Relaxed structures: Fm-3m KCl(100) on Fm-3m SnTe(100)

5 cells of KCl(100) on 5 of SnTe(100), with [03-1] along [01-3]; the film is strained by +1.6% and +1.6% in the plane and −0.1% along its normal. The learned potential PET-MAD placed the film on the substrate, for up to three pairs of terminations. DFT then relaxed up to 6 Å on each side of the interface, with the rest of the substrate held and the rest of the film rigid, and the same atoms of each slab alone.

The interface (30 Cl, 30 K, 35 Sn and 35 Te atoms), relaxed in r2SCAN+rVV10:
130
Lattice="4.4811 8.9622 0 -8.9622 4.4811 0 0 0 51.2" pbc="T T F"
Te -2.251 2.232 6.609
Te -6.732 6.713 6.609
Te -2.25 6.714 6.609
Te 2.231 6.714 6.609
Te -2.251 11.195 6.609
Sn 0 0.02 6.713
Sn -4.481 4.501 6.713
Sn 0 4.501 6.713
Sn -4.481 8.982 6.713
Sn 0 8.982 6.713
Sn -2.249 2.244 9.631
Sn -6.73 6.725 9.631
Sn -2.249 6.725 9.631
Sn 2.232 6.725 9.631
Sn -2.249 11.206 9.631
Te -4.497 4.472 9.696
Te -0.016 4.472 9.696
Te -4.497 8.954 9.696
Te -0.016 8.954 9.696
Te 4.465 8.954 9.696
Sn 0 0 12.93
Te -2.24 2.24 12.93
Sn -4.481 4.481 12.93
Sn 0 4.481 12.93
Te -6.722 6.722 12.93
Te -2.24 6.722 12.93
Te 2.24 6.722 12.93
Sn -4.481 8.962 12.93
Sn 0 8.962 12.93
Te -2.24 11.203 12.93
Te 0 0 16.099
Sn -2.24 2.24 16.099
Te -4.481 4.481 16.099
Te 0 4.481 16.099
Sn -6.722 6.722 16.099
Sn -2.24 6.722 16.099
Sn 2.24 6.722 16.099
Te -4.481 8.962 16.099
Te 0 8.962 16.099
Sn -2.24 11.203 16.099
Sn 0 0 19.267
Te -2.24 2.24 19.267
Sn -4.481 4.481 19.267
Sn 0 4.481 19.267
Te -6.722 6.722 19.267
Te -2.24 6.722 19.267
Te 2.24 6.722 19.267
Sn -4.481 8.962 19.267
Sn 0 8.962 19.267
Te -2.24 11.203 19.267
Te -4.514 4.484 22.496
Te -0.025 4.48 22.477
Te -4.505 8.958 22.517
Te -0.021 8.967 22.506
Te 4.452 8.956 22.512
Sn -2.236 11.187 22.506
Sn -2.218 2.25 22.571
Sn -6.741 6.732 22.575
Sn -2.215 6.693 22.573
Sn 2.222 6.688 22.578
Sn -4.482 4.463 25.475
Sn -4.368 8.91 25.503
Sn 0.084 8.984 25.495
Sn -4.431 13.35 25.488
Te -2.254 2.255 25.592
Sn 0.051 4.436 25.596
Te -6.751 6.72 25.601
Te -2.252 6.699 25.586
Te 2.207 6.716 25.598
Te -2.258 11.195 25.571
Cl 0.002 4.321 28.773
K -0.469 1.167 29.018
K -3.147 4.765 29.018
K 0.458 7.453 29.023
K -5.819 8.322 29.018
Cl -6.26 5.169 29.073
Cl -2.715 7.927 29.101
Cl 0.86 10.552 29.076
K -2.245 11.026 29.129
Cl -5.343 11.491 29.092
Cl -0.441 1.202 32.113
K 0.006 4.316 32.096
Cl -3.108 4.753 32.112
K -6.26 5.204 32.144
Cl 0.448 7.424 32.118
Cl -5.848 8.346 32.117
K 0.897 10.573 32.147
K -5.365 11.49 32.15
K -2.696 7.901 32.155
Cl -2.234 11.034 32.188
K -0.448 1.171 35.243
Cl 0 4.308 35.243
K -3.136 4.756 35.243
Cl -6.273 5.204 35.243
K 0.448 7.445 35.243
Cl -2.688 7.893 35.243
K -5.825 8.341 35.243
Cl 0.897 10.581 35.243
K -2.24 11.03 35.243
Cl -5.377 11.478 35.243
Cl -0.448 1.171 38.36
K 0 4.308 38.36
Cl -3.136 4.756 38.36
K -6.273 5.204 38.36
Cl 0.448 7.445 38.36
K -2.688 7.893 38.36
Cl -5.825 8.341 38.36
K 0.897 10.581 38.36
Cl -2.24 11.03 38.36
K -5.377 11.478 38.36
K -0.435 1.179 41.479
Cl -0.004 4.306 41.477
K -3.124 4.764 41.479
Cl -6.278 5.202 41.477
K 0.461 7.453 41.479
Cl -2.693 7.891 41.477
K -5.813 8.349 41.479
Cl 0.892 10.579 41.477
K -2.228 11.037 41.479
Cl -5.381 11.475 41.477
Cl -0.446 1.168 44.59
K 0.003 4.308 44.571
Cl -3.135 4.753 44.59
K -6.27 5.204 44.571
Cl 0.45 7.442 44.59
K -2.685 7.892 44.571
Cl -5.823 8.338 44.59
K 0.899 10.581 44.571
Cl -2.238 11.026 44.59
K -5.374 11.477 44.571

The strained slab of Fm-3m KCl(100) alone (30 Cl and 30 K atoms), relaxed in r2SCAN+rVV10:
60
Lattice="4.4811 8.9622 0 -8.9622 4.4811 0 0 0 28.8" pbc="T T F"
K -0.436 1.174 6.643
Cl 0.012 4.312 6.619
K -3.12 4.755 6.643
Cl -6.259 5.205 6.614
K 0.46 7.449 6.644
Cl -2.675 7.892 6.617
K -5.809 8.35 6.648
Cl 0.906 10.587 6.618
K -2.224 11.036 6.648
Cl -5.366 11.484 6.621
Cl -0.447 1.17 9.725
K -0.001 4.305 9.721
Cl -3.138 4.756 9.727
K -6.272 5.208 9.719
Cl 0.45 7.44 9.729
K -2.679 7.889 9.723
Cl -5.823 8.338 9.734
K 0.904 10.583 9.726
Cl -2.237 11.031 9.727
K -5.374 11.478 9.72
K -0.449 1.169 12.839
Cl -0.001 4.306 12.839
K -3.137 4.754 12.839
Cl -6.274 5.202 12.839
K 0.447 7.443 12.839
Cl -2.689 7.891 12.839
K -5.826 8.339 12.839
Cl 0.895 10.579 12.839
K -2.241 11.028 12.839
Cl -5.378 11.476 12.839
Cl -0.449 1.169 15.955
K -0.001 4.306 15.955
Cl -3.137 4.754 15.955
K -6.274 5.202 15.955
Cl 0.447 7.443 15.955
K -2.689 7.891 15.955
Cl -5.826 8.339 15.955
K 0.895 10.579 15.955
Cl -2.241 11.028 15.955
K -5.378 11.476 15.955
K -0.436 1.177 19.074
Cl -0.005 4.304 19.073
K -3.125 4.762 19.074
Cl -6.279 5.2 19.073
K 0.46 7.451 19.074
Cl -2.694 7.889 19.073
K -5.814 8.347 19.074
Cl 0.891 10.577 19.073
K -2.229 11.036 19.074
Cl -5.383 11.473 19.073
Cl -0.447 1.166 22.186
K 0.002 4.306 22.166
Cl -3.136 4.751 22.186
K -6.271 5.202 22.166
Cl 0.449 7.44 22.186
K -2.687 7.89 22.166
Cl -5.824 8.336 22.186
K 0.898 10.579 22.166
Cl -2.239 11.024 22.186
K -5.375 11.475 22.166
